Relaxed surfaces of ScIrO4 (P21/c)

Miller indices refer to the conventional cell with roughly a = 7.5 Å, b = 5.2 Å, c = 7.3 Å, beta = 100.6°. A slab's termination, or an adsorbate's site, needn't be the most stable one. Unless it was free, the lattice is the bulk crystal's, which may come from another functional.

A (100) slab with O added as an adsorbate (Ir4O17Sc4), relaxed in RPBE with the first 12 atoms held:
25
Lattice="5.2175 0 0 0 7.2966 0 0 0 20.8867" pbc="T T F"
O 2.93 1.257 6.235
O 4.895 4.904 6.234
O 0.316 0.504 6.846
O 2.291 4.152 6.848
Sc 1.384 2.324 7.011
Sc 1.223 5.972 7.01
Ir 3.885 0.961 7.846
Ir 3.942 4.609 7.846
O 4.694 2.767 7.851
O 3.132 6.415 7.851
O 2.172 1.64 8.774
O 0.437 5.287 8.773
O 4.756 0.57 9.642
O 3.078 4.275 9.644
Ir 1.214 1.281 10.471
Ir 1.372 4.966 10.522
O 2.121 6.806 10.462
O 0.524 3.153 10.593
O 2.982 1.861 11.235
O 4.953 5.476 11.544
Sc 3.899 3.707 11.589
Sc 3.97 7.245 11.561
O 0.462 0.89 12.144
O 2.335 4.788 12.172
O 3.266 1.805 12.681
